Relaxed structures from a DFT study of ZrF4 adsorbed on α-cristobalite SiO2(101) with 4.9 single silanols per nm²

They can include metastable forms and reference structures, such as a clean host or a free molecule. Learned potentials proposed many of the starting structures, and made any amorphous part.

A slab (F4H16O64Si32Zr), relaxed in r2SCAN+rVV10 with the first 40 atoms held:
117
Lattice="12.8567 0 0 -2.0524 12.6918 0 0 0 29" pbc="T T F"
H 7.08 2.814 5
H 3.353 5.987 5
H -0.375 9.16 5
H 8.755 12.333 5
H 1.73 0.184 5.474
H 10.859 3.357 5.474
H 7.132 6.53 5.474
H 3.405 9.703 5.474
O 5.86 1.102 6.332
O 2.133 4.275 6.332
O 11.262 7.448 6.332
O 7.535 10.621 6.332
Si 6.589 2.542 6.355
Si 2.862 5.715 6.355
Si -0.866 8.888 6.355
Si 8.264 12.061 6.355
Si 2.254 0.294 6.843
O 9.267 0.518 6.773
Si 11.383 3.467 6.843
O 5.539 3.691 6.773
Si 7.656 6.64 6.843
O 1.812 6.864 6.773
Si 3.929 9.813 6.843
O 10.941 10.037 6.773
O 0 2.816 6.898
O 9.129 5.989 6.898
O 5.402 9.162 6.898
O 1.675 12.335 6.898
Si 5.232 0.017 7.345
O 2.383 1.84 7.29
Si 1.505 3.19 7.345
O 11.512 5.013 7.29
Si 10.634 6.363 7.345
O 7.785 8.186 7.29
Si 6.907 9.536 7.345
O 4.058 11.358 7.29
O 7.806 2.577 7.414
O 4.078 5.75 7.414
O 0.351 8.923 7.414
O 9.48 12.096 7.414
Si 9.104 1.72 7.847
Si 5.381 4.894 7.848
O 10.411 2.671 7.865
O 6.681 5.85 7.863
Si 1.649 8.062 7.852
O 2.951 9.019 7.863
Si 10.779 11.236 7.851
O -0.778 12.198 7.865
O 5.234 0.651 8.831
O 1.532 3.818 8.833
O 10.666 7.015 8.818
O 6.911 10.183 8.823
O 8.896 1.154 9.344
O 5.221 4.303 9.344
O 1.451 7.456 9.335
O 10.587 10.655 9.345
O 9.265 5.328 10.24
Si 4.615 0.399 10.299
O 0.084 2.176 10.283
Si 0.88 3.592 10.283
Si 10.019 6.763 10.269
O 5.495 8.541 10.289
Si 6.277 9.957 10.29
O 1.767 11.687 10.296
O -0.128 4.791 10.643
O 8.99 7.952 10.621
O 5.274 11.17 10.646
O 3.598 1.612 10.666
Si 9.411 1.346 10.863
Si 5.746 4.545 10.858
Si 1.981 7.665 10.853
Si 11.102 10.825 10.871
O 10.878 0.685 11.038
O 3.446 7.019 11.04
O 7.206 3.908 11.109
O -0.285 10.207 11.066
O 5.859 6.108 11.212
O 2.119 9.233 11.192
O -1.634 12.404 11.244
Si 12.412 1.052 11.313
O 9.598 2.906 11.254
O 5.79 0.447 11.401
O 2.046 3.575 11.409
Si 8.752 4.284 11.373
O 11.19 6.787 11.382
Si 4.967 7.452 11.372
O 7.473 9.973 11.376
Si 1.259 10.583 11.382
Si 3.417 2.8 11.738
O 4.689 3.775 11.822
Si -0.35 5.94 11.778
O 0.943 6.905 11.838
Si 8.766 9.088 11.761
O 10.059 10.062 11.836
Si 5.063 12.292 11.806
O 8.385 0.603 11.851
O -0.232 1.687 12.847
O 8.959 4.947 12.843
O 5.047 8.042 12.873
O 1.537 11.116 12.877
H 12.161 2.528 12.977
H 9.859 4.95 13.197
O -0.727 5.253 13.195
H 5.909 8.265 13.24
O 8.407 8.402 13.185
O 3.17 2.18 13.256
H 0.837 11.626 13.324
O 4.902 11.657 13.276
H 8.799 7.551 13.401
H 4.073 11.21 13.478
H -0.048 4.786 13.716
H 3.956 2.022 13.793
F -0.442 12.566 13.879
F 0.895 3.55 14.379
Zr 1.307 1.638 14.685
F -0.129 1.257 15.86
F 2.793 1.698 15.88

A slab (F4H16O64Si32Zr), relaxed in r2SCAN+rVV10 with the first 40 atoms held:
117
Lattice="12.8567 0 0 -2.0524 12.6918 0 0 0 29" pbc="T T F"
H 7.08 2.814 5
H 3.353 5.987 5
H -0.375 9.16 5
H 8.755 12.333 5
H 1.73 0.184 5.474
H 10.859 3.357 5.474
H 7.132 6.53 5.474
H 3.405 9.703 5.474
O 5.86 1.102 6.332
O 2.133 4.275 6.332
O 11.262 7.448 6.332
O 7.535 10.621 6.332
Si 6.589 2.542 6.355
Si 2.862 5.715 6.355
Si -0.866 8.888 6.355
Si 8.264 12.061 6.355
Si 2.254 0.294 6.843
O 9.267 0.518 6.773
Si 11.383 3.467 6.843
O 5.539 3.691 6.773
Si 7.656 6.64 6.843
O 1.812 6.864 6.773
Si 3.929 9.813 6.843
O 10.941 10.037 6.773
O 0 2.816 6.898
O 9.129 5.989 6.898
O 5.402 9.162 6.898
O 1.675 12.335 6.898
Si 5.232 0.017 7.345
O 2.383 1.84 7.29
Si 1.505 3.19 7.345
O 11.512 5.013 7.29
Si 10.634 6.363 7.345
O 7.785 8.186 7.29
Si 6.907 9.536 7.345
O 4.058 11.358 7.29
O 7.806 2.577 7.414
O 4.078 5.75 7.414
O 0.351 8.923 7.414
O 9.48 12.096 7.414
Si 5.376 4.889 7.848
Si 1.65 8.066 7.844
Si 9.105 1.718 7.854
O 10.407 2.674 7.862
O 6.676 5.85 7.866
O 2.957 9.016 7.866
Si 10.783 11.239 7.851
O -0.774 12.195 7.863
O 5.268 0.678 8.812
O 1.509 3.841 8.821
O 10.666 6.993 8.831
O 6.907 10.145 8.843
O 8.914 1.136 9.347
O 5.165 4.298 9.335
O 1.444 7.488 9.336
O 10.624 10.656 9.351
O 1.823 11.676 10.227
Si 4.619 0.423 10.261
O 0.095 2.189 10.276
Si 0.873 3.608 10.285
O 9.209 5.34 10.257
Si 10.022 6.734 10.284
Si 6.293 9.951 10.319
O 5.523 8.524 10.388
O 3.576 1.604 10.606
O -0.136 4.817 10.646
O 9.02 7.963 10.629
O 5.293 11.158 10.672
Si 9.43 1.353 10.871
Si 5.682 4.468 10.858
Si 1.948 7.694 10.855
Si -1.706 10.892 10.867
O 7.154 3.847 11.04
O 10.894 0.709 11.069
O 3.409 7.021 11.057
O -0.239 10.273 11.11
O 9.567 2.921 11.225
O 5.812 6.043 11.231
O 2.14 9.252 11.232
O -1.612 12.455 11.23
O 5.785 0.466 11.374
Si 12.424 1.118 11.379
O 2.065 3.626 11.375
Si 8.684 4.265 11.363
O 11.166 6.756 11.423
Si 4.942 7.382 11.359
O 7.499 9.962 11.402
Si 1.312 10.637 11.365
Si 8.835 9.136 11.718
O 8.387 0.6 11.848
Si 3.354 2.732 11.752
O 4.648 3.705 11.834
Si -0.339 5.936 11.807
O 0.909 6.964 11.841
O 10.113 10.098 11.832
Si 5.048 12.316 11.795
O 8.916 4.885 12.835
O 1.541 11.298 12.832
O 12.541 1.738 12.867
O 5.092 7.947 12.916
H 0.566 1.891 13.229
O 2.991 2.035 13.172
O 8.567 8.399 13.191
H 2.449 11.299 13.17
O 4.663 11.672 13.225
O -0.446 5.307 13.285
H 8.18 5.278 13.338
H 3.384 1.182 13.381
H 9.162 7.652 13.352
H 11.684 4.707 13.478
H 4.31 7.856 13.476
H 5.338 11.129 13.675
F 7.114 6.318 14.122
F 6.559 10.057 14.175
Zr 6.74 8.172 14.69
F 5.057 7.951 15.576
F 7.959 8.275 16.136

A slab (F4H16O64Si32Zr), relaxed in r2SCAN+rVV10 with the first 40 atoms held:
117
Lattice="12.8567 0 0 -2.0524 12.6918 0 0 0 29" pbc="T T F"
H 7.08 2.814 5
H 3.353 5.987 5
H -0.375 9.16 5
H 8.755 12.333 5
H 1.73 0.184 5.474
H 10.859 3.357 5.474
H 7.132 6.53 5.474
H 3.405 9.703 5.474
O 5.86 1.102 6.332
O 2.133 4.275 6.332
O 11.262 7.448 6.332
O 7.535 10.621 6.332
Si 6.589 2.542 6.355
Si 2.862 5.715 6.355
Si -0.866 8.888 6.355
Si 8.264 12.061 6.355
Si 2.254 0.294 6.843
O 9.267 0.518 6.773
Si 11.383 3.467 6.843
O 5.539 3.691 6.773
Si 7.656 6.64 6.843
O 1.812 6.864 6.773
Si 3.929 9.813 6.843
O 10.941 10.037 6.773
O 0 2.816 6.898
O 9.129 5.989 6.898
O 5.402 9.162 6.898
O 1.675 12.335 6.898
Si 5.232 0.017 7.345
O 2.383 1.84 7.29
Si 1.505 3.19 7.345
O 11.512 5.013 7.29
Si 10.634 6.363 7.345
O 7.785 8.186 7.29
Si 6.907 9.536 7.345
O 4.058 11.358 7.29
O 7.806 2.577 7.414
O 4.078 5.75 7.414
O 0.351 8.923 7.414
O 9.48 12.096 7.414
Si 5.378 4.89 7.849
Si 1.652 8.066 7.849
Si 9.108 1.719 7.851
O 10.407 2.679 7.861
O 6.676 5.851 7.864
O 2.954 9.021 7.865
Si 10.776 11.236 7.853
O -0.775 12.188 7.864
O 5.256 0.638 8.835
O 1.522 3.832 8.826
O 10.661 7.018 8.818
O 6.898 10.192 8.817
O 8.94 1.143 9.347
O 5.193 4.296 9.34
O 10.548 10.656 9.343
O 1.485 7.485 9.35
O 9.189 5.375 10.228
Si 4.598 0.43 10.292
O 0.11 2.169 10.275
Si 0.875 3.595 10.283
Si 9.988 6.782 10.26
O 5.486 8.579 10.322
Si 6.262 10.008 10.282
O 1.711 11.733 10.293
O 3.605 1.666 10.603
O -0.142 4.804 10.625
O 8.974 7.994 10.593
O 5.249 11.207 10.632
Si 9.432 1.385 10.873
Si 5.691 4.513 10.866
Si 1.941 7.715 10.884
Si 11.064 10.848 10.867
O -0.324 10.205 11.032
O 10.892 0.753 11.128
O 7.162 3.911 11.111
O 9.571 2.959 11.208
O 5.812 6.097 11.185
O 3.421 7.12 11.166
O -1.65 12.41 11.243
O 2.063 9.28 11.257
O 5.749 0.44 11.426
Si 12.442 1.105 11.391
O 2.047 3.639 11.398
Si 8.705 4.31 11.357
O 11.148 6.789 11.386
Si 4.976 7.452 11.35
O 7.46 10.03 11.361
Si 1.193 10.64 11.368
Si 8.736 9.119 11.735
O 8.359 0.661 11.83
Si 3.367 2.778 11.759
O 4.643 3.772 11.843
Si -0.382 5.941 11.756
O 0.889 6.942 11.834
Si 5.059 12.331 11.801
O 10.041 10.066 11.854
O 8.908 4.978 12.827
O 1.366 11.293 12.845
O -0.192 1.741 12.869
O 5.257 8.019 12.895
H 6.201 8.178 13.106
O 8.267 8.399 13.123
H 0.71 1.708 13.214
O 3.017 2.061 13.176
H 9.798 4.917 13.2
O -0.739 5.272 13.194
O 4.979 11.676 13.269
H 3.502 1.264 13.412
H 8.7 7.584 13.399
H -0.195 4.547 13.514
H 1.789 10.733 13.509
H 4.279 11.046 13.48
F 3.324 6.335 14.074
F 3.239 9.634 14.129
Zr 3.969 7.951 14.852
F 5.742 7.943 15.552
F 2.971 7.958 16.468

A slab (H16O64Si32), relaxed in r2SCAN+rVV10 with the first 40 atoms held:
112
Lattice="12.8567 0 0 -2.0524 12.6918 0 0 0 25" pbc="T T F"
H 7.08 2.814 5
H 3.353 5.987 5
H -0.375 9.16 5
H 8.755 12.333 5
H 1.73 0.184 5.474
H 10.859 3.357 5.474
H 7.132 6.53 5.474
H 3.405 9.703 5.474
O 5.86 1.102 6.332
O 2.133 4.275 6.332
O 11.262 7.448 6.332
O 7.535 10.621 6.332
Si 6.589 2.542 6.355
Si 2.862 5.715 6.355
Si -0.866 8.888 6.355
Si 8.264 12.061 6.355
Si 2.254 0.294 6.843
O 9.267 0.518 6.773
Si 11.383 3.467 6.843
O 5.539 3.691 6.773
Si 7.656 6.64 6.843
O 1.812 6.864 6.773
Si 3.929 9.813 6.843
O 10.941 10.037 6.773
O 0 2.816 6.898
O 9.129 5.989 6.898
O 5.402 9.162 6.898
O 1.675 12.335 6.898
Si 5.232 0.017 7.345
O 2.383 1.84 7.29
Si 1.505 3.19 7.345
O 11.512 5.013 7.29
Si 10.634 6.363 7.345
O 7.785 8.186 7.29
Si 6.907 9.536 7.345
O 4.058 11.358 7.29
O 7.806 2.577 7.414
O 4.078 5.75 7.414
O 0.351 8.923 7.414
O 9.48 12.096 7.414
Si 9.102 1.719 7.847
Si 5.379 4.892 7.847
O 10.409 2.671 7.865
O 6.681 5.848 7.864
Si 1.65 8.066 7.852
O 2.954 9.019 7.865
Si 10.776 11.238 7.855
O -0.774 12.19 7.865
O 5.265 0.642 8.83
O 1.543 3.795 8.843
O 10.684 6.997 8.827
O 6.92 10.178 8.825
O 8.869 1.156 9.339
O 5.192 4.307 9.34
O 1.459 7.499 9.354
O 10.555 10.678 9.353
O 9.273 5.273 10.205
Si 4.63 0.39 10.287
O 0.138 2.105 10.297
Si 0.921 3.519 10.303
Si 10.034 6.701 10.268
O 5.516 8.505 10.268
Si 6.293 9.925 10.289
O 1.77 11.678 10.274
O 3.615 1.601 10.626
O 8.998 7.879 10.633
O -0.111 4.717 10.653
O 5.279 11.121 10.665
Si 9.426 1.313 10.849
Si 5.723 4.519 10.853
Si 1.978 7.691 10.877
Si 11.073 10.821 10.881
O 10.887 0.647 10.953
O -0.302 10.196 11.009
O 7.189 3.877 11.053
O 3.444 7.053 11.071
O 5.846 6.081 11.23
O 9.587 2.873 11.271
Si 8.731 4.241 11.334
O 2.08 9.245 11.298
O -1.668 12.366 11.35
O 5.796 0.401 11.402
Si 12.394 1.05 11.38
O 2.08 3.533 11.433
O 11.195 6.683 11.398
Si 4.982 7.441 11.372
O 7.487 9.916 11.377
Si 1.218 10.609 11.366
O 8.401 0.568 11.842
Si 3.441 2.727 11.776
O 4.691 3.751 11.833
Si -0.309 5.878 11.757
O 0.943 6.89 11.839
Si 8.776 9.024 11.761
O 10.068 9.992 11.839
Si 5.079 12.263 11.805
O 8.895 4.948 12.8
O 12.493 1.657 12.876
O 5.099 8.056 12.865
O 1.417 11.2 12.866
H 12.384 2.602 13.017
H 1.095 12.086 13.06
O 3.292 1.989 13.218
H 9.745 4.824 13.236
O -0.538 5.133 13.198
H 5.978 8.27 13.198
O 8.431 8.313 13.183
H 8.666 7.382 13.268
O 4.937 11.643 13.289
H 4.171 11.088 13.462
H 3.977 2.164 13.866
H -0.017 5.44 13.943
